Relaxed structures from a DFT study of Y on Ir's site at the 1/2⟨110⟩ 60° dislocation in Ir (Fm-3m)

They can include metastable forms and reference structures, such as a clean host or a free molecule. Learned potentials proposed many of the starting structures, and made any amorphous part.

The defect in the dipole's cell (Ir629Y), relaxed in PBEsol with the first 423 atoms held:
630
Lattice="41.2196 0 -0.6772 1.2199 26.5685 0.7014 0 0 8.1259" pbc="T T T"
Ir 32.51 5.323 -0.163
Ir 27.737 5.492 -0.171
Ir 22.82 5.698 -0.175
Ir 40.429 3.069 -0.131
Ir 37.247 5.254 -0.142
Ir 34.148 7.5 -0.118
Ir 38.822 7.468 -0.115
Ir 29.502 7.641 -0.119
Ir 24.94 7.872 -0.109
Ir 20.484 8.04 -0.073
Ir 35.735 9.694 -0.085
Ir 40.367 9.702 -0.11
Ir 31.114 9.81 -0.072
Ir 26.536 10.019 -0.053
Ir 16.011 7.983 0.024
Ir 21.998 10.23 -0.01
Ir 23.564 12.403 0.025
Ir 17.475 10.246 0.074
Ir 19.005 12.484 0.07
Ir 15.953 14.682 0.139
Ir 20.551 14.695 0.09
Ir 22.118 16.889 0.12
Ir 12.946 10.178 0.213
Ir 14.444 12.432 0.158
Ir 11.351 14.57 0.23
Ir 11.497 7.925 0.259
Ir 9.859 12.287 0.304
Ir 8.376 9.992 0.387
Ir 5.27 12.09 0.448
Ir 6.76 14.384 0.36
Ir 3.665 16.476 0.445
Ir 2.274 7.549 0.544
Ir 6.922 7.704 0.468
Ir 3.773 9.811 0.503
Ir 2.172 14.21 0.516
Ir 2.463 0.949 0.604
Ir 3.997 3.19 0.607
Ir 0.762 5.301 0.563
Ir 5.506 5.436 0.586
Ir 0.671 11.952 0.553
Ir 7.292 1.122 0.678
Ir 8.803 3.365 0.669
Ir 10.305 5.602 0.677
Ir 12.145 1.304 0.775
Ir 17.028 1.386 0.948
Ir 13.699 3.519 0.879
Ir 21.9 1.357 1.022
Ir 18.641 3.585 1.041
Ir 23.597 3.489 1.104
Ir 15.245 5.711 1.092
Ir 34.88 5.274 1.2
Ir 39.614 5.263 1.228
Ir 30.131 5.398 1.186
Ir 25.317 5.599 1.183
Ir 20.22 5.746 1.175
Ir 36.484 7.469 1.239
Ir 41.159 7.496 1.235
Ir 31.819 7.558 1.235
Ir 27.206 7.746 1.238
Ir 18.258 8.008 1.315
Ir 22.705 7.995 1.259
Ir 33.421 9.737 1.276
Ir 38.051 9.682 1.26
Ir 28.818 9.905 1.289
Ir 24.265 10.141 1.319
Ir 39.591 11.913 1.266
Ir 3.972 20.985 1.343
Ir 2.131 25.277 1.271
Ir 19.733 10.259 1.379
Ir 25.842 12.299 1.363
Ir 21.284 12.469 1.398
Ir 22.851 14.649 1.43
Ir 5.482 23.209 1.39
Ir 6.988 25.452 1.382
Ir 13.752 7.978 1.495
Ir 15.216 10.219 1.49
Ir 16.726 12.467 1.462
Ir 13.652 14.636 1.533
Ir 18.251 14.704 1.465
Ir 15.171 16.891 1.512
Ir 19.802 16.921 1.481
Ir 12.038 19.034 1.535
Ir 16.707 19.131 1.51
Ir 21.382 19.122 1.511
Ir 8.789 21.141 1.481
Ir 13.537 21.285 1.504
Ir 18.272 21.353 1.531
Ir 10.291 23.387 1.456
Ir 15.081 23.522 1.514
Ir 11.82 25.629 1.454
Ir 12.154 12.372 1.579
Ir 9.054 14.484 1.645
Ir 10.546 16.768 1.584
Ir 7.398 18.868 1.626
Ir 19.867 23.557 1.579
Ir 16.652 25.742 1.564
Ir 21.483 25.749 1.647
Ir 9.222 7.81 1.74
Ir 10.664 10.097 1.656
Ir 7.565 12.187 1.735
Ir 5.95 16.577 1.71
Ir 6.079 9.893 1.807
Ir 4.466 14.286 1.794
Ir 0.049 0.886 1.904
Ir 1.602 3.119 1.934
Ir 3.131 5.362 1.928
Ir 4.603 7.618 1.871
Ir 1.461 9.747 1.895
Ir 2.972 12.011 1.86
Ir 2.84 18.652 1.851
Ir 4.875 1.031 1.997
Ir 6.399 3.274 1.99
Ir 7.892 5.521 1.958
Ir 9.719 1.218 2.072
Ir 11.224 3.461 2.081
Ir 14.583 1.353 2.225
Ir 19.468 1.397 2.347
Ir 16.165 3.555 2.34
Ir 12.782 5.647 2.277
Ir 21.138 3.581 2.435
Ir 32.51 5.323 2.546
Ir 27.737 5.492 2.538
Ir 17.706 5.741 2.507
Ir 22.82 5.698 2.534
Ir 40.429 3.069 2.577
Ir 37.247 5.254 2.567
Ir 34.148 7.5 2.59
Ir 38.822 7.468 2.594
Ir 29.502 7.641 2.589
Ir 24.94 7.872 2.6
Ir 20.484 8.04 2.636
Ir 35.735 9.694 2.624
Ir 40.367 9.702 2.598
Ir 31.114 9.81 2.636
Ir 16.011 7.983 2.732
Ir 26.536 10.019 2.656
Ir 21.998 10.23 2.698
Ir 23.564 12.403 2.733
Ir 3.046 23.114 2.665
Ir 4.559 25.355 2.693
Ir 17.475 10.246 2.783
Ir 19.005 12.484 2.778
Ir 15.953 14.682 2.848
Ir 20.551 14.695 2.799
Ir 17.486 16.921 2.847
Ir 22.118 16.889 2.828
Ir 6.395 21.055 2.807
Ir 11.166 21.22 2.848
Ir 7.888 23.301 2.78
Ir 12.688 23.464 2.837
Ir 9.407 25.544 2.772
Ir 12.946 10.178 2.922
Ir 14.444 12.432 2.867
Ir 11.351 14.57 2.938
Ir 12.857 16.839 2.896
Ir 9.711 18.96 2.923
Ir 14.371 19.093 2.871
Ir 19.045 19.142 2.863
Ir 15.905 21.333 2.87
Ir 20.639 21.343 2.898
Ir 17.475 23.554 2.904
Ir 14.233 25.7 2.857
Ir 11.497 7.925 2.968
Ir 9.859 12.287 3.013
Ir 8.244 16.68 2.993
Ir 22.258 23.529 2.953
Ir 19.07 25.762 2.969
Ir 8.376 9.992 3.096
Ir 6.76 14.384 3.069
Ir 5.106 18.754 3.079
Ir 6.922 7.704 3.177
Ir 3.773 9.811 3.212
Ir 5.27 12.09 3.156
Ir 2.172 14.21 3.225
Ir 3.665 16.476 3.154
Ir 2.463 0.949 3.312
Ir 3.997 3.19 3.316
Ir 0.762 5.301 3.272
Ir 5.506 5.436 3.295
Ir 2.274 7.549 3.253
Ir 0.671 11.952 3.262
Ir 7.292 1.122 3.386
Ir 8.803 3.365 3.377
Ir 10.305 5.602 3.386
Ir 12.145 1.304 3.484
Ir 13.699 3.519 3.587
Ir 17.028 1.386 3.657
Ir 21.9 1.357 3.731
Ir 18.641 3.585 3.749
Ir 23.597 3.489 3.813
Ir 15.245 5.711 3.801
Ir 34.88 5.274 3.908
Ir 39.614 5.263 3.937
Ir 30.131 5.398 3.894
Ir 25.317 5.599 3.892
Ir 20.22 5.746 3.883
Ir 36.484 7.469 3.947
Ir 41.159 7.496 3.944
Ir 31.819 7.558 3.943
Ir 27.206 7.746 3.947
Ir 18.258 8.008 4.023
Ir 22.705 7.995 3.968
Ir 33.421 9.737 3.985
Ir 38.051 9.682 3.968
Ir 28.818 9.905 3.998
Ir 24.265 10.141 4.028
Ir 39.591 11.913 3.974
Ir 2.131 25.277 3.98
Ir 19.733 10.259 4.088
Ir 25.842 12.299 4.071
Ir 21.284 12.469 4.106
Ir 22.851 14.649 4.139
Ir 3.972 20.985 4.051
Ir 5.482 23.209 4.098
Ir 6.988 25.452 4.091
Ir 13.752 7.978 4.203
Ir 15.216 10.219 4.199
Ir 16.726 12.467 4.17
Ir 13.652 14.636 4.241
Ir 18.251 14.704 4.174
Ir 15.171 16.891 4.221
Ir 19.802 16.921 4.19
Ir 12.038 19.034 4.244
Ir 16.707 19.132 4.218
Ir 21.382 19.122 4.219
Ir 8.789 21.141 4.19
Ir 13.537 21.285 4.213
Ir 18.272 21.353 4.239
Ir 10.291 23.387 4.164
Ir 15.081 23.522 4.222
Ir 11.82 25.629 4.163
Ir 12.154 12.372 4.288
Ir 10.546 16.768 4.292
Ir 7.398 18.868 4.335
Ir 19.867 23.557 4.287
Ir 16.652 25.742 4.273
Ir 9.222 7.81 4.449
Ir 10.664 10.097 4.365
Ir 7.565 12.187 4.444
Ir 9.054 14.484 4.353
Ir 5.95 16.577 4.419
Ir 21.483 25.749 4.355
Ir 6.079 9.893 4.516
Ir 4.466 14.286 4.503
Ir 0.049 0.886 4.613
Ir 1.602 3.119 4.642
Ir 3.131 5.362 4.637
Ir 4.603 7.618 4.579
Ir 1.461 9.747 4.604
Ir 2.972 12.011 4.569
Ir 2.84 18.652 4.56
Ir 4.875 1.031 4.705
Ir 6.399 3.274 4.699
Ir 7.892 5.521 4.667
Ir 9.719 1.218 4.78
Ir 11.224 3.461 4.79
Ir 14.583 1.353 4.933
Ir 16.165 3.555 5.048
Ir 12.782 5.647 4.985
Ir 19.468 1.397 5.056
Ir 21.138 3.581 5.144
Ir 27.737 5.492 5.246
Ir 17.706 5.741 5.216
Ir 22.82 5.698 5.243
Ir 40.429 3.069 5.286
Ir 32.51 5.323 5.254
Ir 37.247 5.254 5.275
Ir 34.148 7.5 5.299
Ir 38.822 7.468 5.302
Ir 29.502 7.641 5.298
Ir 24.94 7.872 5.308
Ir 20.484 8.04 5.344
Ir 35.735 9.694 5.333
Ir 40.367 9.702 5.307
Ir 31.114 9.81 5.345
Ir 16.011 7.983 5.441
Ir 26.536 10.019 5.365
Ir 21.998 10.23 5.407
Ir 23.564 12.403 5.442
Ir 3.046 23.114 5.374
Ir 4.559 25.355 5.402
Ir 17.475 10.246 5.492
Ir 19.005 12.484 5.487
Ir 20.551 14.695 5.508
Ir 22.118 16.889 5.537
Ir 6.395 21.055 5.516
Ir 7.888 23.301 5.489
Ir 12.688 23.464 5.546
Ir 9.407 25.544 5.481
Ir 12.946 10.178 5.63
Ir 14.444 12.432 5.576
Ir 11.351 14.57 5.647
Ir 15.953 14.682 5.556
Ir 12.857 16.839 5.605
Ir 17.486 16.921 5.556
Ir 9.711 18.96 5.631
Ir 14.371 19.093 5.58
Ir 19.045 19.142 5.572
Ir 11.166 21.22 5.557
Ir 15.905 21.333 5.579
Ir 20.639 21.343 5.607
Ir 17.475 23.554 5.613
Ir 14.233 25.7 5.565
Ir 11.497 7.925 5.676
Ir 9.859 12.287 5.722
Ir 8.244 16.68 5.702
Ir 22.258 23.529 5.662
Ir 19.07 25.762 5.678
Ir 8.376 9.992 5.804
Ir 6.76 14.384 5.778
Ir 5.106 18.754 5.788
Ir 6.922 7.704 5.885
Ir 3.773 9.811 5.921
Ir 5.27 12.09 5.865
Ir 2.172 14.21 5.933
Ir 3.665 16.476 5.862
Ir 2.463 0.949 6.021
Ir 3.997 3.19 6.024
Ir 0.762 5.301 5.981
Ir 5.506 5.436 6.003
Ir 2.274 7.549 5.961
Ir 0.671 11.952 5.971
Ir 7.292 1.122 6.095
Ir 8.803 3.365 6.086
Ir 10.305 5.602 6.094
Ir 12.145 1.304 6.192
Ir 13.699 3.519 6.296
Ir 17.028 1.386 6.366
Ir 21.9 1.357 6.439
Ir 23.597 3.489 6.521
Ir 18.641 3.585 6.458
Ir 15.245 5.711 6.509
Ir 34.88 5.274 6.617
Ir 39.614 5.263 6.645
Ir 30.131 5.398 6.603
Ir 25.317 5.599 6.6
Ir 20.22 5.746 6.592
Ir 36.484 7.469 6.656
Ir 41.159 7.496 6.652
Ir 31.819 7.558 6.652
Ir 27.206 7.746 6.655
Ir 18.258 8.008 6.732
Ir 22.705 7.995 6.677
Ir 33.421 9.737 6.694
Ir 38.051 9.682 6.677
Ir 28.818 9.905 6.707
Ir 24.265 10.141 6.737
Ir 39.591 11.913 6.683
Ir 2.131 25.277 6.689
Ir 19.733 10.259 6.796
Ir 25.842 12.299 6.78
Ir 21.284 12.469 6.815
Ir 22.851 14.649 6.848
Ir 3.972 20.985 6.76
Ir 5.482 23.209 6.807
Ir 6.988 25.452 6.799
Ir 13.752 7.978 6.912
Ir 15.216 10.219 6.908
Ir 16.726 12.467 6.879
Ir 18.251 14.704 6.882
Ir 15.171 16.891 6.929
Ir 19.802 16.921 6.899
Ir 16.707 19.132 6.927
Ir 21.382 19.122 6.928
Ir 8.789 21.141 6.899
Ir 13.537 21.285 6.922
Ir 18.272 21.353 6.948
Ir 10.291 23.387 6.873
Ir 15.081 23.522 6.931
Ir 11.82 25.629 6.871
Ir 12.154 12.372 6.997
Ir 13.652 14.636 6.95
Ir 10.546 16.768 7.001
Ir 7.398 18.868 7.043
Ir 12.038 19.034 6.952
Ir 19.867 23.557 6.996
Ir 16.652 25.742 6.982
Ir 10.664 10.097 7.074
Ir 9.054 14.484 7.062
Ir 5.95 16.577 7.128
Ir 21.483 25.749 7.064
Ir 9.222 7.81 7.158
Ir 6.079 9.893 7.224
Ir 7.565 12.187 7.153
Ir 4.466 14.286 7.211
Ir 0.049 0.886 7.322
Ir 3.131 5.362 7.346
Ir 4.603 7.618 7.288
Ir 1.461 9.747 7.313
Ir 2.972 12.011 7.277
Ir 2.84 18.652 7.269
Ir 4.875 1.031 7.414
Ir 1.602 3.119 7.351
Ir 6.399 3.274 7.407
Ir 7.892 5.521 7.376
Ir 9.719 1.218 7.489
Ir 11.224 3.461 7.498
Ir 14.583 1.353 7.642
Ir 12.782 5.647 7.694
Ir 19.468 1.397 7.765
Ir 16.165 3.555 7.757
Ir 21.138 3.581 7.852
Ir 17.706 5.741 7.925
Ir 3.046 23.114 8.083
Ir 4.559 25.355 8.11
Ir 6.395 21.055 8.225
Ir 7.888 23.301 8.198
Ir 9.407 25.544 8.19
Ir 12.857 16.839 8.313
Ir 17.486 16.921 8.265
Ir 9.711 18.96 8.34
Ir 14.371 19.093 8.289
Ir 19.045 19.142 8.28
Ir 11.166 21.22 8.266
Ir 15.905 21.333 8.287
Ir 20.639 21.343 8.316
Ir 12.688 23.464 8.254
Ir 17.475 23.554 8.321
Ir 14.233 25.7 8.274
Ir 8.244 16.68 8.411
Ir 22.258 23.529 8.371
Ir 19.07 25.762 8.387
Ir 5.106 18.754 8.497
Ir 29.191 1.041 -0.289
Ir 24.336 1.262 -0.312
Ir 34.025 0.869 -0.248
Ir 38.863 0.868 -0.177
Ir 35.645 3.059 -0.186
Ir 30.86 3.162 -0.218
Ir 26.03 3.376 -0.239
Ir 37.292 11.903 -0.065
Ir 38.82 14.137 -0.057
Ir 40.332 16.377 -0.081
Ir 41.799 18.619 -0.06
Ir 32.691 11.977 -0.034
Ir 28.113 12.172 -0.009
Ir 34.264 14.139 -0.005
Ir 29.696 14.329 0.034
Ir 35.807 16.363 0.017
Ir 25.141 14.568 0.063
Ir 31.262 16.467 0.073
Ir 26.718 16.737 0.106
Ir 37.278 18.612 0.093
Ir 32.817 18.537 0.184
Ir 28.332 18.898 0.155
Ir 23.71 19.073 0.158
Ir 35.478 20.865 0.248
Ir 30.122 21.045 0.207
Ir 25.361 21.241 0.204
Ir 40.283 20.883 0.296
Ir 31.883 23.182 0.306
Ir 27.047 23.379 0.27
Ir 28.73 25.499 0.341
Ir 23.891 25.697 0.314
Ir 36.916 23.049 0.385
Ir 33.615 25.255 0.379
Ir 41.806 23.076 0.494
Ir 38.507 25.239 0.455
Ir 36.433 0.847 1.136
Ir 31.623 0.928 1.085
Ir 26.764 1.154 1.054
Ir 28.45 3.264 1.126
Ir 38.032 3.049 1.194
Ir 33.253 3.094 1.151
Ir 34.994 11.918 1.307
Ir 30.396 12.063 1.333
Ir 36.541 14.132 1.329
Ir 41.102 14.16 1.251
Ir 38.069 16.363 1.328
Ir 31.977 14.215 1.372
Ir 27.423 14.459 1.404
Ir 33.555 16.345 1.415
Ir 29.001 16.624 1.447
Ir 39.538 18.609 1.387
Ir 24.422 16.825 1.467
Ir 35.051 18.586 1.471
Ir 30.605 18.796 1.496
Ir 26.026 18.997 1.51
Ir 32.506 20.892 1.58
Ir 37.891 20.871 1.614
Ir 27.724 21.152 1.574
Ir 23 21.307 1.556
Ir 29.464 23.275 1.632
Ir 24.644 23.471 1.614
Ir 34.33 22.98 1.67
Ir 31.152 25.4 1.722
Ir 26.307 25.607 1.683
Ir 39.368 23.065 1.774
Ir 36.04 25.207 1.772
Ir 1.382 16.408 1.884
Ir 40.93 25.251 1.866
Ir 29.197 1.034 2.42
Ir 24.334 1.263 2.396
Ir 34.021 0.863 2.461
Ir 38.857 0.862 2.53
Ir 35.642 3.058 2.523
Ir 30.856 3.167 2.491
Ir 26.028 3.374 2.47
Ir 1.512 20.932 2.456
Ir 37.292 11.906 2.643
Ir 40.332 16.376 2.628
Ir 41.799 18.618 2.647
Ir 32.692 11.973 2.675
Ir 28.115 12.176 2.7
Ir 34.263 14.146 2.707
Ir 38.821 14.136 2.65
Ir 29.699 14.343 2.742
Ir 35.818 16.359 2.728
Ir 25.14 14.568 2.771
Ir 31.271 16.493 2.784
Ir 26.719 16.737 2.814
Ir 32.847 18.616 2.841
Ir 37.29 18.611 2.8
Ir 28.325 18.894 2.864
Ir 23.709 19.073 2.867
Ir 35.335 20.864 2.938
Ir 30.11 21.048 2.915
Ir 25.376 21.242 2.915
Ir 40.298 20.888 3.004
Ir 31.914 23.141 3.002
Ir 27.051 23.387 2.978
Ir 28.728 25.502 3.05
Ir 23.892 25.697 3.023
Ir 36.893 23.022 3.087
Ir 33.609 25.243 3.095
Ir 41.824 23.079 3.202
Ir 38.487 25.226 3.159
Ir 36.431 0.846 3.839
Ir 31.622 0.929 3.794
Ir 26.764 1.153 3.765
Ir 28.449 3.265 3.832
Ir 38.033 3.048 3.901
Ir 33.254 3.094 3.859
Ir 34.994 11.918 4.014
Ir 30.397 12.065 4.04
Ir 36.542 14.13 4.04
Ir 41.102 14.16 3.961
Ir 38.071 16.362 4.039
Ir 31.976 14.219 4.08
Ir 27.422 14.457 4.111
Ir 33.556 16.351 4.099
Ir 39.54 18.613 4.101
Ir 29 16.622 4.156
Ir 24.421 16.825 4.176
Ir 35.054 18.585 4.188
Ir 30.604 18.798 4.225
Ir 26.024 18.996 4.223
Ir 32.478 20.86 4.225
Ir 37.909 20.865 4.301
Ir 27.723 21.149 4.266
Ir 23.002 21.306 4.261
Ir 29.463 23.272 4.338
Ir 24.646 23.471 4.323
Ir 34.328 22.958 4.41
Ir 31.149 25.406 4.41
Ir 26.309 25.607 4.393
Ir 39.377 23.067 4.477
Ir 36.033 25.204 4.473
Ir 1.382 16.408 4.592
Ir 40.934 25.254 4.571
Ir 29.192 1.043 5.131
Ir 24.335 1.262 5.105
Ir 34.021 0.867 5.167
Ir 38.866 0.869 5.239
Ir 35.644 3.058 5.231
Ir 30.859 3.163 5.199
Ir 26.029 3.375 5.179
Ir 1.511 20.932 5.165
Ir 40.332 16.377 5.339
Ir 37.292 11.903 5.352
Ir 32.691 11.976 5.383
Ir 28.113 12.171 5.408
Ir 34.264 14.14 5.417
Ir 38.82 14.137 5.359
Ir 29.695 14.332 5.449
Ir 35.809 16.359 5.441
Ir 41.8 18.617 5.356
Ir 25.14 14.567 5.48
Ir 31.262 16.469 5.492
Ir 26.717 16.736 5.522
Ir 32.826 18.53 5.483
Ir 37.281 18.612 5.509
Ir 28.33 18.896 5.572
Ir 23.709 19.073 5.576
Ir 35.522 20.854 5.62
Ir 30.114 21.04 5.635
Ir 25.362 21.241 5.626
Ir 40.288 20.883 5.71
Ir 31.845 23.184 5.699
Ir 27.047 23.379 5.687
Ir 23.891 25.696 5.731
Ir 36.937 23.057 5.792
Ir 33.606 25.244 5.8
Ir 28.73 25.499 5.76
Ir 41.803 23.078 5.907
Ir 38.516 25.243 5.864
Ir 31.615 0.928 6.503
Ir 26.765 1.153 6.472
Ir 28.451 3.263 6.542
Ir 36.446 0.858 6.55
Ir 33.253 3.093 6.568
Ir 38.038 3.054 6.61
Ir 34.993 11.92 6.724
Ir 30.397 12.066 6.75
Ir 36.542 14.129 6.748
Ir 41.101 14.16 6.669
Ir 38.068 16.362 6.746
Ir 31.977 14.227 6.789
Ir 27.423 14.459 6.82
Ir 33.545 16.387 6.828
Ir 39.539 18.615 6.81
Ir 28.993 16.604 6.863
Ir 24.423 16.827 6.885
Ir 35.025 18.632 6.897
Ir 30.612 18.767 6.919
Ir 26.033 19.001 6.93
Y 32.857 20.904 6.955
Ir 37.87 20.873 7.022
Ir 27.751 21.152 6.983
Ir 22.997 21.306 6.971
Ir 29.477 23.268 7.05
Ir 24.65 23.469 7.031
Ir 34.542 23.105 7.128
Ir 31.161 25.383 7.127
Ir 26.307 25.607 7.101
Ir 39.368 23.063 7.189
Ir 36.116 25.263 7.189
Ir 1.383 16.409 7.301
Ir 40.93 25.252 7.282
Ir 1.499 20.933 7.871
